Relaxed structures from a DFT study of As in place of N at the 180° domain wall on (10-10) in wurtzite GaN

They can include metastable forms and reference structures, such as a clean host or a free molecule. Learned potentials proposed many of the starting structures, and made any amorphous part.

The defect with the wall at one place (AsGa108N107), relaxed in r2SCAN+rVV10:
216
Lattice="10.3488 0 0 0 9.5308 0 0.0003 1.5883 24.8542" pbc="T T T"
N 2.854 2.295 0.974
Ga 4.833 2.294 0.983
N 8.027 2.295 0.976
Ga 10.005 2.295 0.989
N 2.855 5.472 0.98
Ga 4.835 5.471 0.988
N 8.025 5.471 0.983
Ga 10.003 5.471 1.001
N 2.854 8.648 0.975
Ga 4.833 8.649 0.984
N 8.027 8.648 0.977
Ga 10.005 8.648 0.99
Ga 2.226 0.707 1.848
N 0.287 0.707 1.866
N 5.46 0.706 1.865
Ga 7.399 0.706 1.85
N 0.287 3.881 1.871
Ga 2.226 3.882 1.85
N 5.46 3.881 1.867
Ga 7.398 3.882 1.853
N 0.287 7.062 1.872
Ga 2.226 7.061 1.851
N 5.46 7.061 1.868
Ga 7.398 7.061 1.854
N 2.865 0.707 3.689
Ga 4.81 0.707 3.702
N 8.038 0.707 3.692
Ga 9.984 0.707 3.7
N 2.865 3.881 3.691
Ga 4.81 3.882 3.703
N 8.038 3.882 3.694
Ga 9.984 3.88 3.703
N 2.865 7.06 3.692
Ga 4.81 7.06 3.704
N 8.039 7.06 3.696
Ga 9.984 7.061 3.705
N 0.278 2.293 4.604
Ga 2.223 2.294 4.595
N 5.451 2.294 4.607
Ga 7.397 2.294 4.598
N 0.278 5.469 4.6
Ga 2.223 5.47 4.592
N 5.452 5.471 4.605
Ga 7.397 5.47 4.596
N 5.452 8.65 4.605
Ga 7.397 8.65 4.597
N 0.278 8.652 4.601
Ga 2.223 8.65 4.592
N 2.875 2.295 6.431
Ga 4.814 2.295 6.449
N 8.048 2.295 6.434
Ga 9.987 2.294 6.444
N 2.877 5.468 6.426
Ga 4.815 5.47 6.446
N 8.048 5.47 6.433
Ga 9.987 5.468 6.439
N 2.877 8.653 6.426
Ga 4.815 8.651 6.446
N 8.048 8.651 6.433
Ga 9.987 8.653 6.439
N 0.269 0.708 7.316
Ga 2.247 0.707 7.311
N 5.441 0.707 7.325
Ga 7.42 0.707 7.319
N 0.269 3.882 7.315
Ga 2.247 3.883 7.311
N 5.441 3.883 7.325
Ga 7.42 3.882 7.318
N 0.275 7.06 7.291
Ga 2.253 7.06 7.298
N 5.44 7.06 7.318
Ga 7.42 7.06 7.312
Ga 0.33 7.061 9.219
N 2.312 7.061 9.237
Ga 0.33 0.71 9.254
N 2.311 0.707 9.253
Ga 5.506 0.708 9.266
N 7.483 0.71 9.26
Ga 0.33 3.881 9.254
N 2.311 3.884 9.252
Ga 5.506 3.883 9.266
N 7.483 3.881 9.26
Ga 5.506 7.061 9.258
N 7.48 7.061 9.251
Ga 2.936 2.296 10.13
Ga 8.115 2.296 10.14
N 10.053 2.296 10.142
Ga 2.941 5.477 10.119
N 4.879 5.475 10.144
Ga 8.107 5.475 10.128
N 10.046 5.484 10.1
Ga 2.941 8.645 10.119
N 4.879 8.647 10.145
Ga 8.108 8.647 10.128
N 10.046 8.638 10.101
N 4.877 2.296 10.15
Ga 0.354 5.503 11.918
Ga 0.354 8.62 11.918
Ga 0.346 2.296 11.984
N 2.291 2.296 11.975
Ga 5.541 2.296 11.982
N 7.486 2.296 11.987
N 2.299 5.483 11.959
Ga 5.534 5.48 11.979
N 7.475 5.478 11.971
N 2.299 8.639 11.959
Ga 5.534 8.643 11.98
N 7.475 8.645 11.971
N 10.057 3.934 12.818
N 10.057 10.188 12.818
Ga 2.95 3.892 12.855
N 4.882 3.887 12.869
Ga 8.101 3.893 12.904
Ga 2.938 7.061 12.891
N 4.887 7.061 12.902
Ga 8.11 7.061 12.892
N 10.063 7.061 12.878
Ga 2.95 10.231 12.855
N 4.882 10.236 12.869
Ga 8.1 10.229 12.904
Ga 0.45 4.104 14.594
Ga 0.45 10.02 14.595
N 2.374 3.93 14.705
Ga 5.44 3.912 14.722
N 7.37 3.929 14.709
Ga 0.347 7.061 14.723
N 2.296 7.061 14.727
Ga 5.536 7.062 14.737
N 7.477 7.061 14.731
N 2.374 10.193 14.704
Ga 5.44 10.211 14.723
N 7.37 10.193 14.709
Ga 8.102 5.466 15.649
Ga 8.102 8.657 15.649
Ga 2.883 2.296 15.662
N 4.856 2.296 15.664
Ga 7.767 2.296 15.661
As 10.027 2.296 15.677
Ga 2.954 5.5 15.672
N 4.885 5.496 15.678
N 10.054 5.527 15.657
Ga 2.953 8.623 15.672
N 4.884 8.627 15.678
N 10.054 8.596 15.657
Ga 5.441 2.296 17.538
Ga 0.343 5.467 17.501
N 2.293 5.474 17.499
Ga 5.538 5.478 17.505
N 7.489 5.469 17.496
N 2.293 8.649 17.499
Ga 5.538 8.644 17.505
Ga 0.342 8.656 17.502
N 7.488 8.654 17.496
N 2.375 2.296 17.562
N 7.373 2.296 17.556
Ga 0.451 2.296 17.792
Ga 2.954 3.915 18.448
N 4.885 3.912 18.441
Ga 8.106 3.875 18.426
Ga 2.936 7.061 18.421
N 4.89 7.061 18.423
Ga 8.124 7.061 18.415
N 10.068 7.061 18.426
Ga 2.954 10.207 18.448
N 4.885 10.21 18.441
Ga 8.106 10.247 18.426
N 10.06 3.925 18.517
N 10.06 10.198 18.517
Ga 0.35 3.913 20.332
N 2.3 3.891 20.278
Ga 5.532 3.889 20.271
N 7.478 3.887 20.269
Ga 0.351 7.061 20.265
N 2.303 7.061 20.259
Ga 5.528 7.061 20.259
N 7.478 7.061 20.251
Ga 0.35 10.208 20.332
N 2.3 10.23 20.278
Ga 5.532 10.233 20.271
N 7.478 10.235 20.269
Ga 2.947 2.295 21.173
N 4.891 2.295 21.176
Ga 8.12 2.295 21.174
N 10.067 2.295 21.201
Ga 2.95 5.479 21.179
N 4.893 5.477 21.182
Ga 8.118 5.478 21.173
N 10.061 5.497 21.215
Ga 2.95 8.642 21.179
N 4.893 8.645 21.183
Ga 8.118 8.644 21.173
N 10.061 8.625 21.215
Ga 0.355 2.295 23.039
N 2.295 2.295 23.009
Ga 5.529 2.295 23.02
N 7.468 2.295 23.009
Ga 0.355 5.481 23.045
N 2.295 5.475 23.012
Ga 5.53 5.474 23.024
N 7.468 5.474 23.01
Ga 0.355 8.639 23.045
N 2.295 8.646 23.012
Ga 5.53 8.647 23.024
N 7.468 8.646 23.01
Ga 2.924 3.884 23.889
N 4.902 3.883 23.896
Ga 8.096 3.884 23.89
N 10.076 3.886 23.906
Ga 2.926 7.06 23.896
N 4.903 7.06 23.903
Ga 8.097 7.06 23.897
N 10.075 7.06 23.924
Ga 2.924 10.237 23.889
N 4.902 10.237 23.897
Ga 8.097 10.236 23.89
N 10.076 10.235 23.907

The defect with the wall at one place (AsGa108N107), relaxed in r2SCAN+rVV10:
216
Lattice="10.3488 0 0 0 9.5308 0 0.0003 1.5883 24.8542" pbc="T T T"
N 8.032 2.295 0.942
Ga 10.013 2.295 0.923
N 2.864 2.295 0.955
Ga 4.837 2.295 0.962
N 2.86 5.474 0.964
Ga 4.837 5.472 0.97
N 8.033 5.472 0.957
Ga 10.013 5.475 0.958
N 2.86 8.646 0.964
Ga 4.837 8.648 0.97
N 8.033 8.649 0.956
Ga 10.013 8.645 0.958
N 0.297 0.718 1.805
Ga 2.236 0.708 1.832
N 5.464 0.709 1.849
Ga 7.402 0.711 1.823
N 0.297 3.871 1.805
Ga 2.236 3.881 1.833
N 5.464 3.88 1.849
Ga 7.402 3.878 1.823
N 0.29 7.06 1.846
Ga 2.228 7.06 1.844
Ga 7.407 7.06 1.834
N 5.466 7.06 1.854
Ga 9.989 0.736 3.622
Ga 9.988 3.853 3.622
N 2.868 0.711 3.675
Ga 4.809 0.713 3.684
N 8.044 0.717 3.663
N 2.868 3.878 3.675
Ga 4.809 3.877 3.684
N 8.043 3.873 3.663
N 2.856 7.06 3.691
Ga 4.802 7.061 3.687
N 8.051 7.06 3.678
Ga 9.996 7.06 3.688
N 0.285 5.422 4.522
N 0.286 8.699 4.522
N 0.279 2.295 4.582
Ga 2.232 2.295 4.597
N 5.455 2.295 4.607
Ga 7.404 2.295 4.595
Ga 2.242 5.463 4.608
N 5.46 5.47 4.573
Ga 7.392 5.465 4.559
Ga 2.242 8.658 4.608
N 5.46 8.651 4.573
Ga 7.392 8.656 4.559
Ga 9.892 5.253 6.299
Ga 9.892 8.868 6.299
N 2.865 2.295 6.435
Ga 4.806 2.295 6.442
N 8.046 2.295 6.432
Ga 9.995 2.295 6.427
N 2.972 5.427 6.413
Ga 4.902 5.445 6.427
N 7.968 5.426 6.409
N 2.972 8.694 6.413
Ga 4.902 8.677 6.427
N 7.968 8.694 6.409
Ga 2.24 0.699 7.353
N 5.458 0.73 7.382
Ga 7.389 0.733 7.376
N 0.288 0.761 7.362
N 0.288 3.829 7.362
Ga 2.24 3.891 7.353
N 5.458 3.86 7.382
Ga 7.389 3.857 7.376
As 0.316 7.061 7.381
Ga 2.575 7.061 7.365
N 5.486 7.061 7.369
Ga 7.459 7.06 7.366
N 2.854 0.703 9.2
Ga 4.804 0.712 9.209
N 8.05 0.708 9.203
Ga 10 0.7 9.206
N 2.854 3.888 9.2
Ga 4.804 3.878 9.209
N 8.05 3.882 9.203
Ga 10 3.89 9.206
Ga 4.901 7.06 9.243
N 2.97 7.06 9.262
N 7.968 7.06 9.266
Ga 9.892 7.06 9.496
N 0.274 2.295 10.131
Ga 2.219 2.295 10.12
N 5.453 2.295 10.128
Ga 7.407 2.295 10.125
N 5.458 5.444 10.146
Ga 2.237 5.481 10.131
Ga 2.237 8.64 10.131
N 5.458 8.677 10.146
N 0.283 5.431 10.221
Ga 7.389 5.441 10.152
N 0.283 8.689 10.221
Ga 7.389 8.68 10.152
N 2.866 2.295 11.956
Ga 4.816 2.295 11.964
N 8.04 2.295 11.963
Ga 9.992 2.295 11.97
Ga 9.994 5.442 12.037
N 2.866 5.469 11.973
Ga 4.812 5.467 11.976
N 8.043 5.465 11.983
N 2.866 8.652 11.973
Ga 4.812 8.653 11.976
N 8.043 8.656 11.983
Ga 9.994 8.678 12.037
N 0.283 3.859 12.92
Ga 2.226 3.878 12.878
N 5.451 3.879 12.887
Ga 7.394 3.876 12.884
N 0.277 7.06 12.906
Ga 2.224 7.06 12.878
N 5.452 7.06 12.88
Ga 7.397 7.06 12.878
Ga 2.226 10.243 12.878
N 5.451 10.242 12.887
Ga 7.394 10.244 12.883
N 0.283 10.262 12.92
N 2.877 3.88 14.714
Ga 4.815 3.881 14.729
N 8.049 3.88 14.717
N 2.877 7.06 14.714
Ga 4.816 7.06 14.725
N 8.049 7.06 14.713
Ga 9.989 7.06 14.744
N 2.877 10.24 14.714
Ga 4.815 10.239 14.729
N 8.049 10.24 14.717
Ga 9.989 10.246 14.75
Ga 9.989 3.874 14.75
N 0.27 2.295 15.629
Ga 2.248 2.295 15.602
N 5.442 2.295 15.608
Ga 7.419 2.295 15.601
N 0.269 5.469 15.612
Ga 2.248 5.47 15.595
N 5.443 5.471 15.602
Ga 7.421 5.471 15.594
Ga 2.248 8.649 15.595
N 5.443 8.649 15.601
Ga 7.421 8.649 15.593
N 0.269 8.651 15.611
N 2.32 2.294 17.542
Ga 5.51 2.294 17.547
N 7.49 2.294 17.539
Ga 0.34 5.47 17.549
N 2.318 5.47 17.536
Ga 5.511 5.471 17.543
N 7.49 5.471 17.534
Ga 0.34 8.648 17.548
N 2.318 8.648 17.535
Ga 5.511 8.648 17.542
N 7.49 8.648 17.533
Ga 0.342 2.294 17.56
Ga 2.947 3.884 18.413
N 4.885 3.884 18.427
Ga 8.119 3.883 18.41
N 10.058 3.884 18.431
Ga 2.946 7.06 18.409
N 4.885 7.06 18.424
Ga 8.119 7.06 18.407
N 10.058 7.06 18.425
Ga 2.947 10.235 18.412
N 4.885 10.235 18.426
Ga 8.119 10.235 18.409
N 10.058 10.234 18.429
N 7.48 7.06 20.248
N 7.48 10.235 20.25
Ga 0.36 3.883 20.264
N 2.306 3.883 20.254
Ga 5.535 3.883 20.263
N 7.48 3.883 20.251
Ga 0.361 7.061 20.259
N 2.306 7.06 20.251
Ga 5.535 7.06 20.261
Ga 0.361 10.234 20.262
N 2.306 10.235 20.253
Ga 5.535 10.235 20.262
Ga 2.947 2.293 21.155
N 4.892 2.293 21.163
Ga 8.122 2.292 21.151
N 10.067 2.292 21.159
Ga 2.947 5.472 21.155
N 4.892 5.472 21.164
Ga 8.121 5.473 21.151
N 10.067 5.474 21.159
Ga 2.948 8.647 21.157
N 4.893 8.647 21.166
Ga 8.121 8.647 21.154
N 10.067 8.647 21.163
Ga 0.357 2.29 22.998
N 2.296 2.292 22.992
Ga 5.529 2.292 23.005
N 7.467 2.29 22.985
Ga 0.357 5.475 22.998
N 2.296 5.473 22.992
Ga 5.529 5.473 23.005
N 7.467 5.475 22.985
Ga 0.357 8.647 23.003
N 2.296 8.648 22.993
Ga 5.53 8.648 23.008
N 7.469 8.648 22.989
N 10.069 3.882 23.85
Ga 2.924 3.883 23.87
N 4.904 3.882 23.877
Ga 8.091 3.882 23.857
Ga 2.924 7.061 23.877
N 4.903 7.059 23.884
Ga 8.097 7.06 23.87
N 10.075 7.061 23.874
Ga 2.924 10.235 23.877
N 4.903 10.236 23.884
Ga 8.097 10.236 23.869
N 10.075 10.235 23.874

The defect with the wall at one place (AsGa108N107), relaxed in r2SCAN+rVV10:
216
Lattice="10.3488 0 0 0 9.5308 0 0.0003 1.5883 24.8542" pbc="T T T"
N 2.856 2.295 0.968
Ga 4.835 2.295 0.977
N 8.028 2.295 0.97
Ga 10.007 2.294 0.977
N 2.856 5.473 0.97
Ga 4.835 5.473 0.978
N 8.028 5.473 0.971
Ga 10.007 5.474 0.98
N 2.856 8.651 0.967
Ga 4.834 8.65 0.976
N 8.028 8.651 0.968
Ga 10.007 8.651 0.974
Ga 2.228 0.707 1.842
Ga 7.401 0.707 1.844
Ga 2.228 3.883 1.84
Ga 7.4 3.884 1.843
Ga 2.228 7.063 1.84
Ga 7.401 7.063 1.843
N 0.288 0.707 1.856
N 5.462 0.707 1.86
N 0.289 3.882 1.852
N 5.462 3.884 1.858
N 0.289 7.064 1.852
N 5.462 7.063 1.858
N 2.868 0.707 3.683
Ga 4.813 0.707 3.696
N 8.04 0.707 3.687
Ga 9.986 0.707 3.69
N 2.868 3.881 3.682
Ga 4.813 3.883 3.694
N 8.041 3.882 3.685
Ga 9.987 3.88 3.685
N 2.868 7.064 3.682
Ga 4.813 7.063 3.694
N 8.041 7.064 3.685
Ga 9.987 7.066 3.685
N 0.281 2.294 4.591
Ga 2.227 2.294 4.586
N 5.454 2.296 4.601
Ga 7.4 2.295 4.591
N 0.282 5.473 4.57
Ga 2.227 5.473 4.577
N 5.456 5.473 4.593
Ga 7.399 5.473 4.584
N 0.281 8.652 4.591
Ga 2.227 8.652 4.587
N 5.454 8.65 4.601
Ga 7.399 8.65 4.592
N 2.879 2.291 6.424
Ga 4.82 2.293 6.444
N 8.051 2.296 6.429
Ga 9.99 2.294 6.431
N 2.885 5.473 6.409
Ga 4.822 5.473 6.434
N 8.049 5.473 6.421
Ga 9.987 5.473 6.4
N 8.051 8.649 6.429
N 2.879 8.655 6.424
Ga 4.819 8.652 6.445
Ga 9.99 8.652 6.431
N 0.264 0.708 7.312
Ga 2.239 0.708 7.309
N 5.452 0.708 7.321
Ga 7.432 0.708 7.318
N 0.281 3.896 7.268
Ga 2.259 3.889 7.29
N 5.444 3.886 7.316
Ga 7.424 3.886 7.311
N 0.281 7.05 7.268
Ga 2.259 7.057 7.29
N 5.443 7.059 7.316
Ga 7.424 7.06 7.311
Ga 0.32 3.915 9.191
N 2.304 3.894 9.232
Ga 0.32 7.031 9.191
N 2.304 7.051 9.232
Ga 0.316 0.707 9.26
N 2.295 0.707 9.253
Ga 5.52 0.707 9.261
N 7.497 0.707 9.263
Ga 5.51 3.892 9.258
N 7.481 3.889 9.252
Ga 5.509 7.053 9.258
N 7.481 7.056 9.252
Ga 2.948 2.303 10.094
N 4.872 2.297 10.121
Ga 8.098 2.304 10.148
N 10.043 2.345 10.069
Ga 2.934 5.472 10.129
Ga 8.107 5.472 10.138
N 10.05 5.473 10.131
Ga 2.948 8.642 10.094
N 4.872 8.648 10.121
Ga 8.098 8.641 10.148
N 10.042 8.6 10.069
N 4.875 5.473 10.156
Ga 0.453 2.514 11.846
Ga 0.453 8.431 11.846
N 2.374 2.341 11.952
Ga 5.439 2.323 11.978
N 7.367 2.34 11.959
Ga 0.349 5.472 11.977
N 2.294 5.472 11.975
Ga 5.536 5.472 11.993
N 7.474 5.472 11.982
N 2.374 8.604 11.952
Ga 5.439 8.622 11.977
N 7.366 8.605 11.959
Ga 2.95 3.911 12.918
N 4.881 3.907 12.927
Ga 8.098 3.876 12.897
N 10.051 3.937 12.905
Ga 2.95 7.034 12.918
N 4.881 7.037 12.927
N 10.051 7.007 12.905
Ga 8.098 7.068 12.896
Ga 2.88 10.238 12.907
N 4.853 10.238 12.913
Ga 7.763 10.238 12.909
As 10.022 10.238 12.923
Ga 0.341 3.877 14.75
N 2.291 3.885 14.747
N 7.486 3.88 14.745
Ga 0.341 7.067 14.75
N 2.291 7.06 14.747
N 7.486 7.065 14.745
Ga 5.536 3.889 14.754
Ga 5.537 7.055 14.754
N 2.372 10.238 14.809
Ga 5.44 10.238 14.787
N 7.371 10.238 14.806
Ga 0.449 10.238 15.038
Ga 2.95 2.326 15.697
N 4.882 2.323 15.689
Ga 8.103 2.287 15.675
Ga 2.933 5.472 15.67
N 4.887 5.472 15.672
Ga 8.121 5.472 15.664
N 10.066 5.472 15.674
Ga 2.95 8.619 15.697
N 4.883 8.622 15.689
Ga 8.103 8.658 15.675
N 10.057 2.335 15.764
N 10.057 8.61 15.764
N 2.298 2.302 17.527
Ga 5.53 2.3 17.518
N 7.476 2.298 17.517
Ga 0.35 5.472 17.511
N 2.301 5.472 17.507
Ga 5.526 5.472 17.506
N 7.475 5.472 17.5
N 2.298 8.642 17.527
Ga 5.53 8.645 17.518
N 7.475 8.646 17.517
Ga 0.349 2.324 17.578
Ga 0.349 8.62 17.578
Ga 2.943 3.891 18.434
N 4.89 3.888 18.43
Ga 8.111 3.889 18.427
Ga 2.943 7.054 18.434
N 4.89 7.056 18.43
Ga 8.111 7.055 18.428
Ga 2.94 10.237 18.428
N 4.888 10.238 18.424
Ga 8.114 10.237 18.428
N 10.063 10.237 18.448
N 10.057 3.908 18.462
N 10.057 7.037 18.462
Ga 0.352 3.894 20.285
N 2.301 3.887 20.266
Ga 5.526 3.886 20.264
N 7.474 3.886 20.262
Ga 0.352 7.051 20.285
N 2.301 7.057 20.266
Ga 5.526 7.059 20.264
N 7.474 7.058 20.262
Ga 0.352 10.237 20.279
N 2.301 10.237 20.263
Ga 5.525 10.238 20.26
N 7.474 10.237 20.262
Ga 2.945 2.296 21.167
N 4.889 2.295 21.172
Ga 8.118 2.296 21.166
N 10.063 2.298 21.182
Ga 2.947 5.472 21.175
N 4.89 5.472 21.178
Ga 8.117 5.472 21.172
N 10.061 5.472 21.199
Ga 2.945 8.649 21.168
N 4.889 8.649 21.173
Ga 8.118 8.648 21.167
N 10.063 8.647 21.183
Ga 0.353 2.296 23.02
N 2.293 2.296 23.001
Ga 5.527 2.295 23.014
N 7.466 2.296 23
Ga 0.354 5.472 23.031
N 2.293 5.472 23.007
Ga 5.528 5.472 23.019
N 7.466 5.472 23.006
Ga 0.353 8.649 23.021
N 2.293 8.649 23.002
Ga 5.527 8.649 23.015
N 7.467 8.649 23.001
Ga 2.923 3.882 23.884
N 4.901 3.883 23.891
Ga 8.095 3.883 23.884
N 10.073 3.881 23.896
Ga 2.923 7.062 23.885
N 4.9 7.062 23.892
Ga 8.095 7.061 23.885
N 10.074 7.063 23.897
Ga 2.922 10.238 23.882
N 4.901 10.238 23.89
Ga 8.095 10.238 23.882
N 10.073 10.238 23.891

The defect with the wall at one place (AsGa108N107), relaxed in r2SCAN+rVV10:
216
Lattice="10.3488 0 0 0 9.5308 0 0.0003 1.5883 24.8542" pbc="T T T"
N 2.855 2.295 0.967
Ga 4.834 2.295 0.975
N 8.028 2.295 0.972
Ga 10.006 2.294 0.978
N 2.855 5.473 0.967
Ga 4.834 5.473 0.975
N 8.028 5.473 0.974
Ga 10.006 5.474 0.98
N 2.855 8.651 0.965
Ga 4.834 8.65 0.973
N 8.028 8.65 0.97
Ga 10.007 8.651 0.975
Ga 2.228 0.707 1.841
Ga 7.401 0.707 1.847
Ga 2.228 3.883 1.838
Ga 7.401 3.884 1.847
Ga 2.228 7.063 1.838
Ga 7.401 7.063 1.846
N 0.289 0.707 1.857
N 5.463 0.707 1.857
N 0.288 3.882 1.853
N 5.463 3.884 1.854
N 0.289 7.064 1.853
N 5.463 7.062 1.855
N 2.869 0.707 3.681
Ga 4.813 0.707 3.691
N 8.042 0.707 3.689
Ga 9.987 0.707 3.69
N 2.869 3.883 3.677
Ga 4.813 3.883 3.688
N 8.041 3.882 3.688
Ga 9.986 3.88 3.685
N 2.869 7.063 3.677
Ga 4.813 7.063 3.688
N 8.041 7.064 3.688
Ga 9.986 7.066 3.685
N 0.283 2.294 4.593
Ga 2.232 2.296 4.588
N 5.457 2.296 4.595
Ga 7.406 2.294 4.601
N 0.284 5.473 4.572
Ga 2.232 5.473 4.579
N 5.457 5.473 4.589
Ga 7.404 5.473 4.594
Ga 2.232 8.649 4.588
N 5.457 8.649 4.596
N 0.283 8.651 4.593
Ga 7.406 8.651 4.601
N 2.873 2.297 6.422
Ga 4.823 2.296 6.429
N 8.047 2.295 6.438
Ga 9.995 2.294 6.428
N 2.876 5.473 6.408
Ga 4.822 5.473 6.421
N 8.043 5.473 6.431
Ga 9.991 5.473 6.397
N 2.873 8.649 6.422
Ga 4.823 8.65 6.43
N 8.047 8.651 6.438
Ga 9.995 8.652 6.428
N 0.276 0.708 7.344
Ga 2.219 0.708 7.316
N 5.472 0.708 7.332
N 0.284 3.897 7.306
Ga 2.229 3.892 7.317
N 5.462 3.888 7.335
Ga 7.404 3.884 7.341
N 0.284 7.048 7.306
Ga 2.229 7.054 7.317
N 5.462 7.058 7.335
Ga 7.404 7.061 7.341
Ga 7.418 0.708 7.356
N 2.894 0.707 9.136
N 2.893 3.908 9.144
Ga 9.993 3.903 9.136
N 2.893 7.037 9.145
Ga 9.993 7.043 9.136
Ga 4.824 0.707 9.16
N 8.059 0.707 9.212
Ga 10.01 0.707 9.207
Ga 4.826 3.9 9.173
N 8.051 3.879 9.184
Ga 4.826 7.045 9.173
N 8.051 7.067 9.184
N 0.338 2.342 9.972
Ga 2.313 2.303 10.008
N 0.338 8.603 9.972
Ga 2.313 8.643 10.008
N 5.411 2.297 10.051
Ga 7.394 2.299 10.084
N 0.269 5.473 10.056
Ga 2.249 5.473 10.053
N 5.454 5.473 10.077
Ga 7.433 5.473 10.076
N 5.411 8.648 10.051
Ga 7.394 8.646 10.084
Ga 0.438 2.523 11.88
Ga 0.438 8.422 11.88
N 2.4 2.337 11.957
Ga 5.393 2.323 11.998
N 7.348 2.344 12.02
Ga 0.318 5.473 12.005
N 2.296 5.472 11.999
Ga 5.517 5.473 12.024
N 7.487 5.472 12.018
N 2.4 8.608 11.957
Ga 5.393 8.622 11.998
N 7.348 8.601 12.02
Ga 2.945 3.912 12.909
N 4.866 3.912 12.933
Ga 8.095 3.875 12.899
N 10.04 3.937 12.915
Ga 2.945 7.032 12.909
N 4.866 7.033 12.933
N 10.04 7.008 12.915
Ga 8.095 7.07 12.899
Ga 2.879 10.238 12.899
N 4.837 10.238 12.921
Ga 7.745 10.238 12.922
As 9.995 10.238 12.903
N 2.285 3.884 14.744
N 2.285 7.06 14.744
Ga 0.339 3.878 14.762
Ga 5.535 3.889 14.76
N 7.482 3.881 14.753
Ga 0.339 7.066 14.762
Ga 5.535 7.056 14.76
N 7.482 7.064 14.753
N 2.362 10.238 14.802
Ga 5.435 10.238 14.795
N 7.363 10.238 14.82
Ga 0.441 10.238 15.023
Ga 2.942 2.324 15.693
N 4.875 2.323 15.69
Ga 8.095 2.288 15.68
Ga 2.928 5.472 15.667
N 4.881 5.472 15.673
Ga 8.113 5.472 15.67
N 10.06 5.472 15.678
Ga 2.942 8.62 15.693
N 4.875 8.621 15.69
Ga 8.095 8.656 15.681
N 10.051 2.331 15.759
N 10.051 8.613 15.759
N 2.293 2.302 17.525
Ga 5.525 2.3 17.519
N 7.47 2.299 17.522
Ga 0.346 5.472 17.515
N 2.296 5.472 17.506
Ga 5.521 5.472 17.508
N 7.47 5.472 17.506
N 2.293 8.642 17.525
Ga 5.525 8.644 17.519
N 7.47 8.646 17.522
Ga 0.344 2.321 17.575
Ga 0.344 8.623 17.575
Ga 2.938 3.89 18.432
N 4.885 3.888 18.431
Ga 8.107 3.889 18.431
Ga 2.938 7.054 18.433
N 4.885 7.056 18.431
Ga 8.107 7.055 18.431
Ga 2.935 10.237 18.427
N 4.883 10.237 18.424
Ga 8.108 10.237 18.431
N 10.058 10.237 18.449
N 10.053 3.906 18.461
N 10.053 7.038 18.461
Ga 0.348 3.893 20.285
N 2.297 3.887 20.265
Ga 5.522 3.886 20.264
N 7.47 3.886 20.265
Ga 0.348 7.052 20.285
N 2.297 7.058 20.265
Ga 5.522 7.059 20.265
N 7.47 7.058 20.265
Ga 0.348 10.237 20.279
N 2.297 10.237 20.262
Ga 5.521 10.237 20.261
N 7.47 10.237 20.265
Ga 2.942 2.296 21.166
N 4.886 2.295 21.172
Ga 8.115 2.296 21.168
N 10.06 2.297 21.182
Ga 2.943 5.472 21.173
N 4.886 5.472 21.178
Ga 8.114 5.472 21.174
N 10.058 5.472 21.198
Ga 2.942 8.649 21.167
N 4.886 8.649 21.172
Ga 8.115 8.648 21.169
N 10.06 8.647 21.183
Ga 0.35 2.296 23.02
N 2.29 2.296 23
Ga 5.525 2.295 23.013
N 7.464 2.296 23.003
Ga 0.351 5.472 23.03
N 2.29 5.472 23.006
Ga 5.526 5.472 23.017
N 7.464 5.473 23.008
Ga 0.35 8.649 23.021
N 2.29 8.649 23.001
Ga 5.525 8.649 23.013
N 7.464 8.649 23.004
Ga 2.921 3.882 23.883
N 4.898 3.883 23.89
Ga 8.093 3.883 23.887
N 10.071 3.882 23.896
Ga 2.921 7.062 23.883
N 4.898 7.062 23.89
Ga 8.093 7.061 23.887
N 10.072 7.062 23.898
Ga 2.92 10.238 23.88
N 4.898 10.238 23.888
Ga 8.092 10.238 23.884
N 10.071 10.238 23.892
